Relaxed structures: R-3m RbTbS2(10-14) on P42/mnm SnO2(101)

3 cells of RbTbS2(10-14) on 4 of SnO2(101), with [12-3-1] along [010]; the film is strained by +3.4% and −3.3% in the plane and +0.3% along its normal. The learned potential PET-MAD placed the film on the substrate, for up to three pairs of terminations. DFT then relaxed up to 6 Å on each side of the interface, with the rest of the substrate held and the rest of the film rigid, and the same atoms of each slab alone.

The interface (112 O, 21 Rb, 42 S, 56 Sn and 21 Tb atoms), relaxed in r2SCAN+rVV10:
252
Lattice="-9.5039 0 0 -4.7519 -11.4633 0 0 0 51.2" pbc="T T F"
O -13.379 -10.475 6.532
O -8.627 -10.475 6.532
O -8.009 -7.612 6.531
O -3.257 -7.612 6.531
O -8.627 -4.743 6.532
O -3.876 -4.743 6.532
O -8.009 -1.88 6.531
O -3.257 -1.88 6.531
Sn -12.061 -9.236 7.404
Sn -7.309 -9.236 7.404
Sn -9.322 -6.371 7.405
Sn -4.57 -6.371 7.405
Sn -7.309 -3.505 7.404
Sn -2.557 -3.505 7.404
Sn -9.322 -0.64 7.405
Sn -4.57 -0.64 7.405
O -10.97 -10.95 8.103
O -6.218 -10.95 8.103
O -10.415 -8.085 8.105
O -5.663 -8.085 8.105
O -10.97 -5.218 8.103
O -6.218 -5.218 8.103
O -10.415 -2.353 8.105
O -5.663 -2.353 8.105
O -12.801 -9.436 9.286
O -8.049 -9.436 9.286
O -8.584 -6.572 9.287
O -3.832 -6.572 9.287
O -8.049 -3.705 9.286
O -3.297 -3.705 9.286
O -8.584 -0.84 9.287
O -3.832 -0.84 9.287
Sn -11.848 -11.106 10.012
Sn -7.097 -11.106 10.012
Sn -9.536 -8.242 10.012
Sn -4.784 -8.242 10.012
Sn -7.097 -5.375 10.012
Sn -2.345 -5.375 10.012
Sn -9.536 -2.51 10.012
Sn -4.784 -2.51 10.012
O -10.431 -9.895 10.833
O -5.679 -9.895 10.833
O -10.956 -7.03 10.831
O -6.204 -7.03 10.831
O -10.431 -4.164 10.833
O -5.679 -4.164 10.833
O -6.204 -1.299 10.831
O -1.452 -1.299 10.831
O -12.803 -11.231 11.86
O -8.052 -11.231 11.86
O -8.58 -8.365 11.86
O -3.828 -8.365 11.86
O -8.052 -5.5 11.86
O -3.3 -5.5 11.86
O -8.58 -2.634 11.86
O -3.828 -2.634 11.86
Sn -9.504 -10.027 12.672
Sn -4.752 -10.027 12.672
Sn -11.88 -7.161 12.672
Sn -7.128 -7.161 12.672
Sn -9.504 -4.295 12.672
Sn -4.752 -4.295 12.672
Sn -7.128 -1.43 12.672
Sn -2.376 -1.43 12.672
O -10.956 -8.823 13.484
O -6.204 -8.823 13.484
O -10.427 -5.957 13.484
O -5.675 -5.957 13.484
O -6.204 -3.091 13.484
O -1.452 -3.091 13.484
O -5.676 -0.226 13.484
O -0.924 -0.226 13.484
O -13.332 -10.157 14.517
O -8.58 -10.157 14.517
O -8.052 -7.292 14.517
O -3.299 -7.292 14.517
O -8.58 -4.426 14.517
O -3.828 -4.426 14.517
O -8.052 -1.56 14.517
O -3.299 -1.56 14.517
Sn -11.88 -8.953 15.329
Sn -7.128 -8.953 15.329
Sn -9.504 -6.087 15.329
Sn -4.752 -6.087 15.329
Sn -7.128 -3.222 15.329
Sn -2.376 -3.222 15.329
Sn -9.504 -0.356 15.329
Sn -4.752 -0.356 15.329
O -10.956 -10.615 16.141
O -6.204 -10.615 16.141
O -10.427 -7.749 16.141
O -5.675 -7.749 16.141
O -10.956 -4.883 16.141
O -6.204 -4.883 16.141
O -5.675 -2.017 16.141
O -0.923 -2.017 16.141
O -12.803 -9.084 17.174
O -8.052 -9.084 17.174
O -8.58 -6.218 17.174
O -3.828 -6.218 17.174
O -8.052 -3.352 17.174
O -3.3 -3.352 17.174
O -8.58 -0.486 17.174
O -3.828 -0.486 17.174
Sn -11.88 -10.745 17.986
Sn -7.128 -10.745 17.986
Sn -9.504 -7.879 17.986
Sn -4.752 -7.879 17.986
Sn -7.128 -5.014 17.986
Sn -2.376 -5.014 17.986
Sn -9.504 -2.148 17.986
Sn -4.752 -2.148 17.986
O -10.427 -9.541 18.798
O -5.675 -9.541 18.798
O -10.956 -6.675 18.798
O -6.204 -6.675 18.798
O -10.427 -3.809 18.798
O -5.676 -3.809 18.798
O -6.204 -0.944 18.798
O -1.452 -0.944 18.798
O -12.822 -10.857 19.81
O -8.038 -10.887 19.828
O -8.539 -7.999 19.838
O -3.861 -7.99 19.842
O -3.3 -5.143 19.832
O -8.6 -2.272 19.817
O -3.828 -2.3 19.832
O -8.027 -5.139 19.873
Sn -9.424 -9.657 20.644
Sn -4.764 -9.638 20.641
Sn -11.935 -6.809 20.643
Sn -9.521 -3.922 20.62
Sn -7.141 -1.06 20.568
Sn -2.397 -1.1 20.636
Sn -7.102 -6.815 20.72
Sn -4.718 -3.972 20.672
O -10.43 -11.321 21.344
O -5.657 -11.346 21.337
O -10.46 -5.601 21.339
O -6.21 -2.752 21.317
O -10.906 -8.45 21.351
O -6.231 -8.518 21.529
O -5.622 -5.63 21.512
O -1.482 -2.734 21.491
O -8.039 -1.266 22.387
O -13.248 -9.809 22.468
O -8.724 -4.059 22.507
O -3.311 -1.177 22.501
O -8.564 -9.858 22.584
O -7.975 -6.922 22.636
O -3.216 -6.925 22.591
O -3.889 -4.033 22.628
Sn -7.074 -2.971 23.108
Sn -9.47 -0.073 23.096
Sn -11.655 -8.632 23.206
Sn -9.679 -5.809 23.154
Sn -4.934 -0.119 23.193
Sn -2.314 -2.81 23.413
Sn -7.007 -8.744 23.498
Sn -4.904 -5.7 23.492
O -5.904 -1.642 24.038
O -6.002 -10.46 24.138
O -10.958 -10.28 24.061
O -10.256 -7.45 24.056
O -6.57 -4.577 24.072
O -0.732 -1.604 24.123
O -5.446 -7.555 24.164
O -10.988 -4.563 24.187
S -3.385 -2.044 25.587
S -7.278 -8.998 26.101
S -4.768 -5.362 26.056
Tb -1.23 -0.431 26.074
Rb -8.165 -5.957 26.247
Tb -4.592 -8.076 26.312
Tb -2.255 -4.53 26.366
S -13.161 -10.655 26.547
Rb -6.469 -2.388 26.535
Rb -10.128 -10.044 26.566
S -11.447 -7.176 26.75
S -9.551 -3.031 26.781
S -1.448 -0.395 28.974
S -4.651 -8.025 29.086
S -2.902 -4.238 29.075
Tb -13.254 -10.7 29.352
Rb -7.714 -8.782 29.355
Tb -11.592 -6.922 29.407
Rb -6.019 -4.959 29.351
Tb -9.966 -3.027 29.394
Rb -4.434 -1.176 29.434
S -9.102 -5.735 29.627
S -10.761 -9.588 29.67
S -7.499 -1.836 29.658
S -13.246 -10.688 32.157
S -11.662 -6.866 32.157
S -10.078 -3.045 32.157
Rb -6.819 -11.441 32.389
Tb -10.778 -9.527 32.387
Rb -5.235 -7.619 32.389
Tb -9.194 -5.706 32.387
Rb -3.651 -3.798 32.389
Tb -7.611 -1.885 32.387
S -8.31 -8.37 32.621
S -6.726 -4.549 32.621
S -5.142 -0.728 32.621
S -10.819 -9.566 35.16
S -9.235 -5.745 35.16
S -7.651 -1.924 35.16
Rb -4.392 -10.319 35.393
Tb -8.351 -8.405 35.39
Rb -2.808 -6.498 35.393
Tb -6.767 -4.584 35.39
Rb -1.224 -2.677 35.393
Tb -5.183 -0.763 35.39
S -7.467 -11.07 35.624
S -5.883 -7.249 35.624
S -4.299 -3.428 35.624
S -8.392 -8.444 38.163
S -6.808 -4.623 38.163
S -5.224 -0.802 38.163
Tb -7.508 -11.105 38.393
Rb -11.468 -9.197 38.396
Tb -5.924 -7.284 38.393
Rb -9.884 -5.376 38.396
Tb -4.34 -3.462 38.393
Rb -8.3 -1.555 38.396
S -5.04 -9.948 38.627
S -3.456 -6.127 38.627
S -1.872 -2.306 38.627
S -7.556 -11.093 41.173
S -5.972 -7.272 41.173
S -4.388 -3.451 41.173
Tb -5.115 -9.912 41.395
Rb -9.008 -8.054 41.412
Tb -3.531 -6.091 41.395
Rb -7.424 -4.233 41.412
Tb -1.947 -2.269 41.395
Rb -5.84 -0.412 41.412
S -12.111 -8.766 41.517
S -10.527 -4.945 41.517
S -8.943 -1.124 41.517
S -5.047 -9.955 44.146
Tb -12.04 -8.819 44.148
S -3.463 -6.134 44.146
Tb -10.456 -4.998 44.148
S -1.879 -2.313 44.146
Tb -8.872 -1.177 44.148
S -11.288 -11.399 44.593
Rb -8.136 -10.71 44.648
S -9.704 -7.578 44.593
Rb -6.552 -6.889 44.648
S -8.12 -3.757 44.593
Rb -4.968 -3.068 44.648

The strained slab of R-3m RbTbS2(10-14) alone (21 Rb, 42 S and 21 Tb atoms), relaxed in r2SCAN+rVV10:
84
Lattice="-9.5039 0 0 -4.7519 -11.4633 0 0 0 32" pbc="T T F"
Rb -8.556 -6.126 6.727
Rb -6.972 -2.3 6.748
Rb -10.14 -9.943 6.756
S -6.999 -9.255 6.81
S -5.417 -5.434 6.813
S -3.832 -1.613 6.811
S -13.221 -10.699 7.245
Tb -4.65 -8.018 7.247
S -11.637 -6.878 7.245
Tb -3.065 -4.197 7.247
S -10.053 -3.058 7.244
Tb -1.48 -0.376 7.246
S -4.584 -8.066 9.875
S -3 -4.245 9.875
S -1.416 -0.424 9.874
Tb -13.158 -10.744 10.002
Rb -7.682 -8.779 10
Tb -11.573 -6.923 10.002
Rb -6.096 -4.961 10.002
Tb -9.989 -3.102 10.002
Rb -4.511 -1.14 10.001
S -10.715 -9.562 10.218
S -9.131 -5.741 10.218
S -7.546 -1.919 10.218
S -13.243 -10.709 12.777
S -11.659 -6.888 12.777
S -10.075 -3.067 12.777
Rb -6.815 -11.462 13.009
Tb -10.775 -9.548 13.007
Rb -5.231 -7.641 13.009
Tb -9.191 -5.727 13.007
Rb -3.647 -3.82 13.009
Tb -7.607 -1.906 13.007
S -8.306 -8.392 13.241
S -6.722 -4.571 13.241
S -5.138 -0.75 13.241
S -10.815 -9.588 15.78
S -9.231 -5.766 15.78
S -7.647 -1.945 15.78
Rb -4.388 -10.341 16.012
Tb -8.347 -8.427 16.01
Rb -2.804 -6.519 16.012
Tb -6.763 -4.606 16.01
Rb -1.22 -2.698 16.012
Tb -5.179 -0.784 16.01
S -7.463 -11.092 16.244
S -5.879 -7.271 16.244
S -4.295 -3.449 16.244
S -8.388 -8.466 18.783
S -6.804 -4.645 18.783
S -5.22 -0.824 18.783
Tb -7.504 -11.126 19.013
Rb -11.464 -9.219 19.016
Tb -5.92 -7.305 19.013
Rb -9.88 -5.398 19.016
Tb -4.336 -3.484 19.013
Rb -8.296 -1.577 19.016
S -5.036 -9.97 19.247
S -3.452 -6.149 19.247
S -1.868 -2.328 19.247
S -7.552 -11.114 21.792
S -5.968 -7.293 21.792
S -4.384 -3.472 21.792
Tb -5.111 -9.933 22.015
Rb -9.004 -8.075 22.032
Tb -3.527 -6.112 22.015
Rb -7.42 -4.254 22.032
Tb -1.943 -2.291 22.015
Rb -5.836 -0.433 22.032
S -12.107 -8.788 22.137
S -10.523 -4.967 22.137
S -8.939 -1.146 22.137
S -5.043 -9.977 24.766
Tb -12.036 -8.841 24.768
S -3.459 -6.156 24.766
Tb -10.453 -5.02 24.768
S -1.875 -2.334 24.766
Tb -8.868 -1.199 24.768
S -11.284 -11.421 25.213
S -9.7 -7.6 25.213
S -8.116 -3.779 25.213
Rb -8.132 -10.732 25.267
Rb -6.548 -6.911 25.267
Rb -4.964 -3.089 25.267
